Relaxed surfaces of Pd5Si2 (C2/c)

Miller indices refer to the conventional cell with roughly a = 13.1 Å, b = 5.8 Å, c = 5.6 Å, beta = 97.7°. A slab's termination, or an adsorbate's site, needn't be the most stable one. Unless it was free, the lattice is the bulk crystal's, which may come from another functional.

A (111) slab with H added as an adsorbate (HPd30Si12), relaxed in r2SCAN with the first 21 atoms held:
43
Lattice="7.0853 0 0 -1.6871 7.8385 0 0 0 24.8345" pbc="T T F"
Pd 2.922 2.141 6.078
Pd 5.578 4.058 6.173
Pd 1.178 7.046 6.363
Si 0.496 4.826 7.03
Pd 2.947 4.893 7.112
Si 1.297 0.801 7.198
Pd 5.616 6.551 7.441
Si 3.276 7.176 7.493
Pd 6.065 1.378 7.598
Si 4.26 3.02 7.768
Pd 1.292 2.942 8.233
Pd 3.416 0.919 8.572
Pd 5.989 4.102 9.013
Pd 1.053 6.079 9.003
Pd 0.829 0.391 9.684
Pd 3.833 6.294 9.651
Pd 3.442 3.498 10.006
Pd 5.391 1.451 10.493
Si 2.67 1.311 10.818
Pd 0.823 3.01 11.027
Si 1.915 5.109 10.957
Pd -0.459 5.766 11.313
Si 5.532 3.661 11.36
Si 4.773 7.464 11.518
Pd 2.054 7.319 11.851
Pd 4.015 5.265 12.311
Pd 1.212 0.537 12.662
Pd 3.565 2.49 12.692
Pd 1.448 4.613 13.318
Pd 6.317 2.714 13.35
Pd 5.735 0.002 13.777
Pd -0.909 5.799 14.123
Si 3.152 5.746 14.472
Si 4.179 1.609 14.824
Pd 1.383 7.403 14.756
Pd 1.807 2.188 14.9
Si 0.74 0.081 15.168
Si -0.058 3.899 15.312
Pd 4.503 3.881 15.336
Pd 6.275 1.691 15.979
Pd 1.969 4.729 16.168
Pd 4.374 6.548 16.271
H 3.883 4.864 16.81
